Relaxed structures from a DFT study of Y on Mo's site in free-standing monolayer 2H-MoSe2

They can include metastable forms and reference structures, such as a clean host or a free molecule. Learned potentials proposed many of the starting structures, and made any amorphous part.

A slab (Mo35Se72Y, net moment 3 μB), relaxed in HSE06:
108
Lattice="19.6876 0 0 -9.8438 17.05 0 0 0 19" pbc="T T F"
Se 6.57 1.897 7.849
Se 9.844 1.898 7.848
Se 13.118 1.897 7.849
Se 0 2.129 7.785
Se 4.928 4.74 7.849
Se 8.206 4.737 7.85
Se 11.482 4.737 7.85
Se 14.76 4.741 7.849
Se -1.66 4.83 7.83
Se 1.66 4.83 7.83
Se -3.287 7.601 7.844
Se 0 7.614 7.844
Se 3.288 7.6 7.844
Se 6.566 7.576 7.848
Se 9.844 7.575 7.85
Se 13.122 7.576 7.848
Se -4.905 10.402 7.844
Se -1.634 10.423 7.843
Se 1.635 10.423 7.843
Se 4.906 10.402 7.844
Se 8.202 10.412 7.85
Se 11.485 10.412 7.849
Se -6.49 13.197 7.829
Se -3.249 13.242 7.844
Se 3.25 13.242 7.845
Se 6.491 13.197 7.83
Se 0.001 13.254 7.843
Se -7.999 15.985 7.785
Se 8.001 15.985 7.785
Se -4.83 16.072 7.829
Se -1.617 16.096 7.843
Se 1.618 16.096 7.844
Se 4.831 16.072 7.83
Se 3.266 1.885 7.883
Se 16.421 1.886 7.883
Se 9.844 13.278 7.883
Y 0.001 0 9.5
Mo 9.844 0.001 9.5
Mo 4.932 2.847 9.5
Mo 8.207 2.843 9.5
Mo 11.481 2.843 9.5
Mo 14.756 2.847 9.5
Mo -1.657 2.993 9.5
Mo 1.657 2.993 9.5
Mo -3.296 5.722 9.5
Mo 0 5.737 9.5
Mo 3.296 5.721 9.5
Mo 6.566 5.686 9.5
Mo 9.844 5.683 9.5
Mo 13.122 5.686 9.5
Mo -4.923 8.524 9.5
Mo -1.643 8.542 9.5
Mo 1.644 8.542 9.5
Mo 4.923 8.524 9.5
Mo 8.203 8.521 9.5
Mo 11.485 8.521 9.5
Mo -6.536 11.334 9.5
Mo 6.537 11.334 9.5
Mo -3.267 11.355 9.5
Mo 0.001 11.366 9.5
Mo 3.268 11.356 9.5
Mo 9.844 11.355 9.5
Mo -8.08 14.118 9.5
Mo 8.081 14.119 9.5
Mo -4.875 14.181 9.499
Mo -1.624 14.201 9.5
Mo 1.625 14.201 9.5
Mo 4.876 14.181 9.5
Mo -6.423 16.987 9.5
Mo -3.24 17.043 9.5
Mo 3.24 17.044 9.5
Mo 6.424 16.988 9.5
Se 3.266 1.885 11.117
Se 16.421 1.886 11.117
Se 9.844 13.278 11.117
Se 6.57 1.897 11.15
Se 9.844 1.898 11.152
Se 13.118 1.897 11.151
Se 0 2.129 11.215
Se 4.928 4.74 11.151
Se 8.206 4.737 11.15
Se 11.482 4.737 11.15
Se 14.76 4.741 11.151
Se -1.66 4.831 11.17
Se 1.66 4.83 11.17
Se -3.287 7.601 11.156
Se 0 7.614 11.156
Se 3.288 7.6 11.156
Se 6.566 7.576 11.152
Se 9.844 7.575 11.15
Se 13.122 7.576 11.152
Se -4.905 10.402 11.156
Se -1.634 10.423 11.157
Se 1.635 10.423 11.157
Se 4.906 10.402 11.156
Se 8.202 10.412 11.151
Se 11.486 10.412 11.151
Se -6.49 13.197 11.17
Se -3.249 13.242 11.155
Se 3.25 13.243 11.156
Se 6.491 13.197 11.17
Se 0 13.254 11.157
Se -7.999 15.985 11.215
Se 8 15.985 11.215
Se -4.83 16.072 11.17
Se -1.617 16.096 11.156
Se 1.618 16.096 11.156
Se 4.831 16.072 11.17

A slab (Mo35Se72Y, net moment 1 μB), relaxed in HSE06:
108
Lattice="19.6876 0 0 -9.8438 17.05 0 0 0 19" pbc="T T F"
Se 6.57 1.897 7.85
Se 9.844 1.898 7.848
Se 13.116 1.898 7.849
Se 0 2.128 7.79
Se 4.928 4.741 7.849
Se 8.205 4.737 7.849
Se 11.481 4.738 7.849
Se 14.758 4.742 7.849
Se -1.662 4.831 7.833
Se 1.661 4.832 7.831
Se -3.288 7.602 7.843
Se 0 7.615 7.843
Se 3.288 7.601 7.843
Se 6.566 7.576 7.848
Se 9.844 7.575 7.849
Se 13.122 7.576 7.848
Se -4.904 10.401 7.843
Se -1.633 10.422 7.843
Se 1.635 10.423 7.843
Se 4.905 10.402 7.843
Se 8.202 10.412 7.849
Se 11.485 10.412 7.85
Se -6.486 13.193 7.83
Se -3.247 13.241 7.844
Se 3.249 13.242 7.844
Se 6.489 13.195 7.831
Se 0.001 13.253 7.843
Se -7.99 15.98 7.789
Se 8.001 15.985 7.79
Se -4.825 16.071 7.83
Se -1.616 16.096 7.843
Se 1.617 16.096 7.843
Se 4.83 16.073 7.834
Se 3.267 1.883 7.883
Se 16.417 1.888 7.879
Se 9.846 13.279 7.883
Mo 9.844 0.001 9.5
Mo 4.93 2.847 9.5
Mo 8.207 2.843 9.5
Mo 11.48 2.844 9.5
Mo 14.757 2.847 9.5
Mo -1.662 2.985 9.5
Mo 1.655 2.991 9.5
Mo -3.299 5.724 9.5
Mo 0.001 5.739 9.5
Mo 3.298 5.723 9.5
Mo 6.566 5.685 9.5
Mo 9.843 5.684 9.5
Mo 13.121 5.686 9.5
Mo -4.923 8.524 9.5
Mo -1.643 8.542 9.5
Mo 1.643 8.542 9.5
Mo 4.922 8.524 9.5
Mo 8.203 8.521 9.5
Mo 11.485 8.521 9.5
Mo -6.535 11.332 9.5
Mo 6.536 11.332 9.5
Mo -3.266 11.354 9.5
Mo 0.001 11.366 9.5
Mo 3.267 11.356 9.5
Mo 9.843 11.357 9.5
Mo -8.077 14.114 9.5
Mo 8.081 14.121 9.5
Mo -4.872 14.18 9.5
Mo -1.622 14.201 9.5
Mo 1.625 14.201 9.5
Mo 4.874 14.18 9.5
Y -9.836 17.045 9.5
Mo -6.417 16.987 9.5
Mo -3.237 17.043 9.5
Mo 3.237 17.045 9.5
Mo 6.428 16.996 9.5
Se 3.267 1.883 11.117
Se 6.57 1.898 11.15
Se 16.417 1.888 11.12
Se 11.485 10.412 11.15
Se 9.846 13.279 11.117
Se 9.844 1.898 11.152
Se 13.116 1.898 11.15
Se 0 2.128 11.209
Se 4.928 4.741 11.15
Se 8.205 4.738 11.15
Se 11.481 4.738 11.15
Se 14.758 4.742 11.15
Se -1.662 4.831 11.166
Se 1.661 4.832 11.169
Se -3.288 7.601 11.157
Se 0 7.615 11.156
Se 3.288 7.601 11.156
Se 6.566 7.576 11.151
Se 9.844 7.575 11.15
Se 13.122 7.576 11.151
Se -4.904 10.401 11.156
Se -1.634 10.422 11.157
Se 1.635 10.423 11.157
Se 4.905 10.402 11.156
Se 8.202 10.412 11.151
Se -6.486 13.193 11.17
Se -3.247 13.241 11.155
Se 3.249 13.242 11.156
Se 6.489 13.195 11.169
Se 0.001 13.253 11.157
Se -7.99 15.98 11.211
Se 8.001 15.985 11.21
Se -4.825 16.07 11.17
Se -1.615 16.096 11.156
Se 1.617 16.096 11.157
Se 4.83 16.074 11.166

A slab (Mo35Se72Y, charge +2, net moment 1 μB), relaxed in HSE06:
108
Lattice="19.6876 0 0 -9.8438 17.05 0 0 0 19" pbc="T T F"
Se 6.572 1.901 7.844
Se 9.845 1.9 7.838
Se 13.118 1.901 7.844
Se 0.001 2.164 7.822
Se 4.934 4.736 7.846
Se 8.208 4.738 7.847
Se 11.482 4.738 7.847
Se 14.756 4.736 7.845
Se -1.665 4.861 7.81
Se 1.667 4.861 7.809
Se -3.294 7.602 7.842
Se 0.002 7.622 7.843
Se 3.296 7.602 7.843
Se 6.571 7.574 7.84
Se 9.845 7.571 7.844
Se 13.119 7.574 7.84
Se -4.906 10.397 7.838
Se -1.634 10.423 7.837
Se 1.637 10.423 7.838
Se 4.908 10.398 7.839
Se 8.203 10.403 7.846
Se 11.486 10.403 7.845
Se -6.489 13.187 7.828
Se -3.245 13.237 7.842
Se 3.249 13.237 7.843
Se 6.492 13.188 7.829
Se 0.002 13.252 7.837
Se -7.974 15.979 7.804
Se 7.977 15.98 7.805
Se -4.804 16.062 7.814
Se -1.614 16.099 7.844
Se 1.616 16.099 7.844
Se 4.808 16.062 7.814
Se 3.25 1.877 7.887
Se 16.439 1.878 7.887
Se 9.845 13.262 7.871
Mo 6.596 -0.001 9.499
Mo 9.845 0.012 9.498
Mo 13.094 -0.001 9.499
Mo 4.931 2.843 9.499
Mo 8.21 2.839 9.499
Mo 11.479 2.839 9.498
Mo 14.759 2.843 9.499
Mo -1.662 3.052 9.499
Mo 1.664 3.052 9.499
Mo -3.295 5.713 9.498
Mo 0.001 5.733 9.498
Mo 3.297 5.713 9.499
Mo 6.564 5.688 9.499
Mo 9.845 5.683 9.498
Mo 13.126 5.688 9.498
Mo -1.646 8.545 9.498
Mo 1.649 8.545 9.498
Mo 4.934 8.521 9.499
Mo 8.204 8.514 9.499
Mo 11.486 8.514 9.498
Mo 14.756 8.52 9.498
Mo -6.536 11.328 9.498
Mo -3.268 11.35 9.498
Mo 3.27 11.35 9.499
Mo 6.538 11.328 9.499
Mo 9.845 11.348 9.499
Mo 0.001 11.365 9.498
Mo -8.09 14.1 9.499
Mo 8.093 14.101 9.5
Mo -4.873 14.185 9.498
Mo -1.619 14.199 9.498
Mo 1.622 14.199 9.498
Mo 4.876 14.185 9.499
Mo -6.381 16.96 9.499
Mo 6.384 16.961 9.5
Y 9.846 17.027 9.501
Se 3.25 1.877 11.111
Se 16.439 1.878 11.111
Se 11.482 4.738 11.15
Se 9.845 13.261 11.128
Se 6.572 1.9 11.153
Se 9.845 1.9 11.158
Se 13.118 1.901 11.153
Se 0.001 2.166 11.177
Se 4.934 4.736 11.152
Se 8.208 4.738 11.15
Se 14.756 4.736 11.151
Se -1.665 4.862 11.187
Se 1.667 4.862 11.188
Se -3.293 7.602 11.153
Se 0.001 7.623 11.153
Se 3.296 7.602 11.154
Se 6.571 7.574 11.157
Se 9.845 7.571 11.153
Se 13.119 7.574 11.157
Se -4.905 10.397 11.158
Se -1.634 10.423 11.158
Se 1.637 10.423 11.159
Se 4.908 10.397 11.159
Se 8.203 10.403 11.152
Se 11.487 10.403 11.152
Se -6.488 13.187 11.169
Se -3.245 13.237 11.154
Se 3.248 13.237 11.155
Se 6.491 13.187 11.17
Se 0.002 13.252 11.159
Se -7.972 15.978 11.196
Se 7.976 15.98 11.196
Se -4.804 16.061 11.184
Se -1.613 16.099 11.153
Se 1.616 16.099 11.153
Se 4.807 16.062 11.184

A slab (Mo35Se72Y, charge -1, net moment 2 μB), relaxed in r2SCAN+rVV10:
108
Lattice="19.822 0 0 -9.911 17.1663 0 0 0 19" pbc="T T F"
Se 6.612 1.905 7.843
Se 9.914 1.906 7.843
Se 13.215 1.905 7.842
Se 0.004 2.138 7.782
Se 4.959 4.766 7.844
Se 8.262 4.765 7.844
Se 11.565 4.765 7.844
Se 14.868 4.766 7.844
Se -1.667 4.864 7.823
Se 1.673 4.866 7.822
Se 6.611 7.625 7.843
Se 9.914 7.622 7.842
Se 13.217 7.625 7.843
Se -3.307 7.654 7.837
Se 0.003 7.669 7.837
Se 3.313 7.654 7.837
Se -4.937 10.476 7.834
Se -1.644 10.495 7.837
Se 1.649 10.495 7.837
Se 4.943 10.476 7.834
Se 8.258 10.478 7.845
Se 11.569 10.479 7.845
Se -6.56 13.299 7.842
Se -3.275 13.331 7.836
Se 0.003 13.342 7.837
Se 3.281 13.331 7.837
Se 6.566 13.299 7.843
Se -8.07 16.109 7.778
Se 8.078 16.109 7.78
Se -4.865 16.178 7.826
Se -1.628 16.201 7.838
Se 1.634 16.201 7.838
Se 4.873 16.179 7.829
Se 3.28 1.89 7.88
Se 16.546 1.89 7.878
Se 9.914 13.342 7.853
Y 0.005 0 9.501
Mo 4.961 2.858 9.5
Mo 8.263 2.857 9.5
Mo 11.564 2.858 9.5
Mo 14.866 2.857 9.499
Mo -1.662 3.013 9.5
Mo 1.665 3.018 9.5
Mo 6.609 5.72 9.5
Mo 9.914 5.718 9.5
Mo 13.218 5.72 9.5
Mo -3.314 5.762 9.5
Mo 0.003 5.78 9.5
Mo 3.32 5.762 9.5
Mo -4.952 8.585 9.5
Mo -1.651 8.602 9.5
Mo 1.657 8.602 9.5
Mo 4.957 8.585 9.5
Mo 8.262 8.572 9.5
Mo 11.565 8.572 9.5
Mo -6.575 11.407 9.5
Mo -3.289 11.432 9.5
Mo 0.003 11.443 9.5
Mo 3.294 11.432 9.5
Mo 6.581 11.406 9.5
Mo 9.913 11.431 9.5
Mo -8.207 14.225 9.5
Mo 8.212 14.228 9.5
Mo -4.906 14.279 9.5
Mo -1.635 14.293 9.5
Mo 1.641 14.293 9.5
Mo 4.912 14.278 9.5
Mo -6.486 17.086 9.5
Mo 6.497 17.089 9.5
Mo -3.261 17.157 9.5
Mo 0.003 17.161 9.5
Mo 3.266 17.157 9.5
Se 3.28 1.89 11.119
Se 16.545 1.891 11.12
Se 9.914 13.341 11.148
Se 6.612 1.905 11.157
Se 9.914 1.906 11.157
Se 13.215 1.905 11.157
Se 0.004 2.139 11.218
Se 4.959 4.766 11.155
Se 8.262 4.765 11.155
Se 11.566 4.765 11.155
Se 14.868 4.766 11.155
Se -1.667 4.864 11.176
Se 1.673 4.867 11.178
Se 6.611 7.625 11.157
Se 9.914 7.622 11.157
Se 13.217 7.625 11.157
Se -3.307 7.653 11.162
Se 0.003 7.669 11.162
Se 3.313 7.654 11.162
Se -4.937 10.476 11.165
Se -1.644 10.495 11.163
Se 1.649 10.495 11.163
Se 4.943 10.476 11.165
Se 8.258 10.478 11.155
Se 11.569 10.479 11.154
Se -6.56 13.299 11.158
Se -3.275 13.331 11.163
Se 0.003 13.342 11.163
Se 3.281 13.331 11.163
Se 6.566 13.298 11.158
Se -8.07 16.109 11.222
Se 8.077 16.109 11.221
Se -4.865 16.178 11.173
Se -1.628 16.201 11.162
Se 1.634 16.201 11.162
Se 4.873 16.18 11.171

A slab (Mo35Se72Y, charge -1), relaxed in r2SCAN+rVV10:
108
Lattice="19.822 0 0 -9.911 17.1663 0 0 0 19" pbc="T T F"
Se 6.617 1.908 7.845
Se 9.915 1.908 7.843
Se 13.213 1.908 7.844
Se 0.004 2.143 7.806
Se 4.964 4.771 7.845
Se 8.265 4.768 7.843
Se 11.564 4.768 7.843
Se 14.865 4.77 7.844
Se -1.673 4.863 7.836
Se 1.68 4.861 7.837
Se 6.613 7.626 7.844
Se 9.915 7.625 7.843
Se 13.216 7.626 7.843
Se -3.305 7.655 7.835
Se 0.004 7.667 7.835
Se 3.312 7.655 7.834
Se -4.931 10.471 7.834
Se -1.641 10.493 7.836
Se 1.648 10.493 7.836
Se 4.938 10.471 7.834
Se 8.262 10.482 7.844
Se 11.567 10.482 7.845
Se -6.534 13.281 7.836
Se -3.266 13.33 7.835
Se 0.004 13.342 7.836
Se 3.274 13.33 7.835
Se 6.541 13.281 7.837
Se -8.05 16.092 7.805
Se 8.058 16.092 7.806
Se -4.858 16.185 7.836
Se -1.623 16.202 7.834
Se 1.63 16.202 7.835
Se 4.863 16.184 7.836
Se 3.296 1.898 7.868
Se 16.536 1.897 7.87
Se 9.916 13.363 7.868
Mo 4.962 2.861 9.5
Mo 8.267 2.862 9.5
Mo 11.564 2.862 9.5
Mo 14.868 2.86 9.5
Mo -1.665 2.989 9.5
Mo 1.675 2.986 9.5
Mo 6.615 5.721 9.5
Mo 9.915 5.72 9.5
Mo 13.215 5.722 9.5
Mo -3.321 5.77 9.5
Mo 0.003 5.785 9.5
Mo 3.328 5.771 9.5
Mo -4.949 8.583 9.5
Mo -1.649 8.601 9.5
Mo 1.657 8.601 9.5
Mo 4.956 8.583 9.5
Mo 8.264 8.577 9.5
Mo 11.566 8.577 9.5
Mo -6.571 11.4 9.5
Mo -3.284 11.432 9.499
Mo 0.004 11.443 9.499
Mo 3.291 11.432 9.5
Mo 6.578 11.399 9.5
Mo 9.915 11.439 9.5
Mo -8.155 14.224 9.5
Mo 8.164 14.223 9.5
Mo -4.896 14.271 9.5
Mo -1.631 14.295 9.499
Mo 1.638 14.294 9.5
Mo 4.903 14.271 9.5
Mo -6.485 17.117 9.5
Mo 6.49 17.114 9.5
Y -9.907 17.164 9.5
Mo -3.247 17.157 9.5
Mo 0.003 17.161 9.5
Mo 3.254 17.158 9.5
Se 3.296 1.898 11.133
Se 16.536 1.898 11.131
Se 9.916 13.363 11.133
Se 6.617 1.908 11.155
Se 9.915 1.908 11.157
Se 13.213 1.908 11.156
Se 0.004 2.143 11.194
Se 4.964 4.771 11.156
Se 8.265 4.768 11.157
Se 11.564 4.768 11.157
Se 14.865 4.77 11.156
Se -1.673 4.864 11.165
Se 1.68 4.862 11.163
Se 6.613 7.626 11.156
Se 9.915 7.625 11.157
Se 13.216 7.626 11.156
Se -3.305 7.655 11.165
Se 0.004 7.667 11.164
Se 3.312 7.655 11.165
Se -4.931 10.471 11.165
Se -1.641 10.493 11.163
Se 1.648 10.493 11.163
Se 4.938 10.471 11.165
Se 8.262 10.482 11.156
Se 11.568 10.482 11.155
Se -6.534 13.281 11.163
Se -3.266 13.33 11.164
Se 0.004 13.341 11.163
Se 3.273 13.33 11.165
Se 6.541 13.281 11.163
Se -8.05 16.092 11.195
Se 8.058 16.092 11.195
Se -4.857 16.184 11.164
Se -1.623 16.202 11.165
Se 1.629 16.202 11.165
Se 4.863 16.184 11.164

A slab (Mo35Se72Y, charge -1, net moment 2 μB), relaxed in HSE06:
108
Lattice="19.6876 0 0 -9.8438 17.05 0 0 0 19" pbc="T T F"
Se 0.001 2.133 7.787
Se -1.658 4.837 7.83
Se 1.658 4.839 7.828
Se -3.287 7.605 7.846
Se 0 7.621 7.845
Se 3.288 7.606 7.845
Se -4.906 10.409 7.843
Se -1.635 10.427 7.845
Se 1.636 10.427 7.845
Se 4.907 10.409 7.843
Se -3.256 13.243 7.846
Se 3.257 13.244 7.846
Se 0.001 13.255 7.846
Se -8.011 15.998 7.779
Se 8.011 16 7.783
Se -4.832 16.068 7.831
Se -1.619 16.094 7.847
Se 1.62 16.094 7.848
Se 4.834 16.07 7.837
Se 3.256 1.877 7.89
Se 6.565 1.894 7.85
Se 9.844 1.895 7.852
Se 13.122 1.894 7.853
Se 16.429 1.877 7.892
Se 4.923 4.738 7.851
Se 8.204 4.735 7.852
Se 11.484 4.735 7.853
Se 14.765 4.737 7.853
Se 6.563 7.576 7.851
Se 9.844 7.573 7.85
Se 13.125 7.575 7.852
Se 8.199 10.409 7.854
Se 11.489 10.409 7.854
Se -6.52 13.212 7.851
Se 6.52 13.212 7.852
Se 9.844 13.25 7.861
Mo 4.927 2.843 9.499
Mo 8.205 2.84 9.501
Mo 11.483 2.841 9.502
Mo 14.76 2.843 9.503
Mo -1.653 3.002 9.501
Mo 1.651 3.006 9.5
Mo -3.294 5.727 9.501
Mo 0.001 5.746 9.501
Mo 3.295 5.727 9.5
Mo 6.562 5.683 9.5
Mo 9.844 5.681 9.501
Mo 13.126 5.684 9.501
Mo -4.921 8.531 9.501
Mo -1.642 8.547 9.501
Mo 1.643 8.547 9.501
Mo 4.921 8.531 9.501
Mo 8.204 8.515 9.501
Mo 11.484 8.515 9.501
Mo -6.532 11.332 9.501
Mo 6.533 11.332 9.502
Mo -3.269 11.357 9.501
Mo 0 11.369 9.501
Mo 3.27 11.358 9.502
Mo 9.844 11.353 9.501
Mo -8.157 14.126 9.501
Mo 8.159 14.127 9.502
Mo -4.875 14.186 9.501
Mo -1.626 14.199 9.502
Mo 1.627 14.199 9.502
Mo 4.876 14.185 9.503
Y -9.841 17.043 9.5
Mo -6.437 16.969 9.499
Mo -3.241 17.042 9.501
Mo 0 17.048 9.502
Mo 3.24 17.043 9.503
Mo 6.441 16.971 9.504
Se 3.256 1.877 11.108
Se 16.43 1.879 11.113
Se 4.923 4.737 11.149
Se 8.203 4.736 11.149
Se 8.199 10.408 11.149
Se 11.489 10.408 11.149
Se 9.845 13.25 11.142
Se 6.565 1.895 11.15
Se 9.843 1.896 11.151
Se 13.122 1.895 11.153
Se 0.001 2.132 11.213
Se 11.484 4.736 11.15
Se 14.765 4.739 11.15
Se -1.657 4.837 11.172
Se 1.659 4.838 11.173
Se -3.287 7.606 11.157
Se 0 7.621 11.157
Se 3.288 7.605 11.156
Se 6.563 7.575 11.15
Se 9.844 7.573 11.152
Se 13.125 7.576 11.151
Se -4.906 10.409 11.16
Se -1.635 10.426 11.157
Se 1.636 10.426 11.157
Se 4.907 10.408 11.16
Se -6.52 13.212 11.152
Se -3.256 13.243 11.157
Se 3.256 13.243 11.158
Se 6.521 13.212 11.153
Se 0 13.254 11.158
Se -8.011 16 11.22
Se 8.014 15.999 11.221
Se -4.833 16.07 11.169
Se -1.62 16.094 11.156
Se 1.619 16.094 11.157
Se 4.834 16.07 11.17

A slab (Mo35Se72Y, charge -1), relaxed in HSE06:
108
Lattice="19.6876 0 0 -9.8438 17.05 0 0 0 19" pbc="T T F"
Se 9.844 1.896 7.85
Se 0 2.13 7.792
Se -1.659 4.836 7.831
Se 1.659 4.837 7.831
Se -3.287 7.605 7.844
Se 0 7.62 7.843
Se 3.288 7.605 7.844
Se 9.844 7.573 7.849
Se -4.905 10.406 7.841
Se -1.635 10.425 7.844
Se 1.635 10.425 7.844
Se 4.905 10.406 7.841
Se -6.514 13.207 7.848
Se -3.253 13.241 7.843
Se 3.254 13.241 7.843
Se 6.515 13.207 7.848
Se 0 13.253 7.843
Se -8.005 15.994 7.786
Se 8.005 15.994 7.785
Se -4.829 16.069 7.834
Se -1.617 16.093 7.844
Se 1.618 16.093 7.844
Se 4.83 16.069 7.835
Se 3.261 1.878 7.887
Se 6.567 1.895 7.85
Se 13.121 1.895 7.85
Se 16.427 1.878 7.887
Se 4.924 4.738 7.851
Se 8.204 4.736 7.851
Se 11.484 4.736 7.851
Se 14.764 4.738 7.851
Se 6.564 7.575 7.851
Se 13.124 7.575 7.851
Se 8.199 10.409 7.852
Se 11.489 10.409 7.852
Se 9.844 13.254 7.863
Mo 4.927 2.843 9.5
Mo 8.206 2.841 9.5
Mo 11.482 2.841 9.5
Mo 14.761 2.843 9.5
Mo -1.654 2.997 9.5
Mo 1.655 2.997 9.5
Mo -3.296 5.728 9.5
Mo 0 5.747 9.5
Mo 3.297 5.728 9.5
Mo 6.563 5.683 9.5
Mo 9.844 5.682 9.5
Mo 13.125 5.683 9.5
Mo -4.92 8.529 9.5
Mo -1.642 8.546 9.5
Mo 1.643 8.546 9.5
Mo 4.92 8.529 9.5
Mo 8.204 8.516 9.5
Mo 11.484 8.516 9.5
Mo -6.53 11.33 9.5
Mo 6.531 11.33 9.5
Mo -3.268 11.356 9.5
Mo 0 11.367 9.5
Mo 3.269 11.356 9.5
Mo 9.844 11.355 9.5
Mo -8.145 14.125 9.5
Mo 8.146 14.126 9.5
Mo -4.872 14.183 9.5
Mo -1.625 14.198 9.5
Mo 1.626 14.198 9.5
Mo 4.873 14.182 9.5
Mo -6.437 16.975 9.5
Mo -3.236 17.042 9.5
Mo 0 17.047 9.5
Mo 3.237 17.042 9.5
Mo 6.438 16.975 9.5
Y 9.844 17.04 9.5
Se 3.261 1.878 11.113
Se 6.567 1.895 11.149
Se 9.844 1.895 11.15
Se 13.121 1.895 11.149
Se 16.427 1.878 11.113
Se 4.924 4.738 11.149
Se 8.204 4.736 11.149
Se 11.484 4.736 11.149
Se 14.764 4.738 11.149
Se 6.564 7.575 11.149
Se 13.124 7.575 11.149
Se 8.199 10.409 11.147
Se 11.489 10.409 11.147
Se 9.844 13.254 11.137
Se 0 2.13 11.208
Se -1.659 4.836 11.169
Se 1.659 4.837 11.169
Se -3.287 7.605 11.156
Se 0 7.62 11.156
Se 3.288 7.605 11.156
Se 9.844 7.573 11.151
Se -4.905 10.406 11.158
Se -1.635 10.425 11.156
Se 1.635 10.425 11.156
Se 4.905 10.406 11.158
Se -6.513 13.207 11.152
Se -3.253 13.241 11.156
Se 3.254 13.241 11.156
Se 6.514 13.207 11.152
Se 0 13.253 11.156
Se -8.005 15.994 11.214
Se 8.005 15.994 11.215
Se -4.829 16.069 11.165
Se -1.617 16.093 11.155
Se 1.618 16.093 11.155
Se 4.83 16.069 11.165

A slab (Mo35Se72Y, charge -2, net moment 1 μB), relaxed in r2SCAN+rVV10:
108
Lattice="19.822 0 0 -9.911 17.1663 0 0 0 19" pbc="T T F"
Se 6.613 1.905 7.847
Se 9.915 1.905 7.845
Se 13.218 1.904 7.845
Se 0.002 2.12 7.787
Se 1.673 4.842 7.837
Se 4.958 4.771 7.846
Se 8.262 4.767 7.845
Se 11.566 4.767 7.846
Se 14.871 4.767 7.845
Se -1.665 4.856 7.831
Se 6.609 7.628 7.845
Se 9.914 7.628 7.845
Se 13.218 7.627 7.845
Se -3.303 7.653 7.837
Se 0.004 7.663 7.837
Se 3.308 7.652 7.835
Se -4.935 10.478 7.836
Se -1.643 10.494 7.837
Se 1.647 10.493 7.837
Se 4.938 10.476 7.836
Se 8.258 10.487 7.846
Se 11.568 10.487 7.847
Se -6.552 13.301 7.837
Se -3.275 13.335 7.837
Se 0.002 13.342 7.837
Se 3.277 13.331 7.837
Se 6.555 13.297 7.837
Se -8.073 16.105 7.765
Se 8.077 16.105 7.787
Se -4.883 16.19 7.837
Se -1.631 16.201 7.836
Se 1.632 16.201 7.837
Se 4.873 16.18 7.831
Se 3.298 1.898 7.866
Se 16.548 1.89 7.878
Se 9.916 13.361 7.865
Mo 4.961 2.862 9.5
Mo 8.266 2.86 9.5
Mo 11.566 2.858 9.5
Mo 14.871 2.858 9.5
Mo -1.65 2.992 9.5
Mo 1.68 2.966 9.5
Mo 6.611 5.723 9.5
Mo 9.914 5.72 9.5
Mo 13.219 5.721 9.5
Mo -3.313 5.765 9.5
Mo 0.002 5.779 9.5
Mo 3.317 5.768 9.5
Mo -4.948 8.586 9.5
Mo -1.648 8.601 9.5
Mo 1.655 8.601 9.5
Mo 4.951 8.586 9.5
Mo 8.261 8.579 9.5
Mo 11.567 8.578 9.5
Mo -6.572 11.412 9.5
Mo -3.285 11.434 9.5
Mo 0.002 11.443 9.5
Mo 3.29 11.432 9.5
Mo 6.575 11.409 9.5
Mo 9.913 11.439 9.5
Mo -8.179 14.23 9.5
Mo 8.183 14.229 9.501
Mo -4.907 14.278 9.5
Mo -1.634 14.295 9.5
Mo 1.638 14.293 9.5
Mo 4.907 14.275 9.5
Mo -6.502 17.133 9.5
Mo 6.495 17.099 9.5
Y -9.883 17.151 9.5
Mo -3.258 17.152 9.5
Mo 0.001 17.158 9.5
Mo 3.262 17.154 9.5
Se 3.298 1.898 11.135
Se 16.548 1.89 11.123
Se 9.916 13.361 11.135
Se 6.614 1.904 11.154
Se 9.915 1.905 11.155
Se 13.218 1.904 11.155
Se 0.002 2.12 11.213
Se 1.673 4.842 11.164
Se 4.958 4.772 11.154
Se 8.262 4.767 11.155
Se 11.566 4.767 11.155
Se 14.871 4.767 11.155
Se -1.665 4.856 11.169
Se 6.609 7.628 11.155
Se 9.914 7.627 11.155
Se 13.218 7.627 11.155
Se -3.303 7.653 11.162
Se 0.004 7.664 11.163
Se 3.308 7.652 11.165
Se -4.935 10.478 11.164
Se -1.643 10.494 11.163
Se 1.647 10.494 11.163
Se 4.938 10.476 11.165
Se 8.258 10.487 11.154
Se 11.569 10.486 11.154
Se -6.551 13.301 11.163
Se -3.274 13.335 11.162
Se 0.002 13.342 11.163
Se 3.276 13.331 11.163
Se 6.554 13.296 11.164
Se -8.072 16.105 11.235
Se 8.077 16.105 11.214
Se -4.883 16.189 11.163
Se -1.631 16.201 11.164
Se 1.631 16.2 11.163
Se 4.873 16.18 11.169
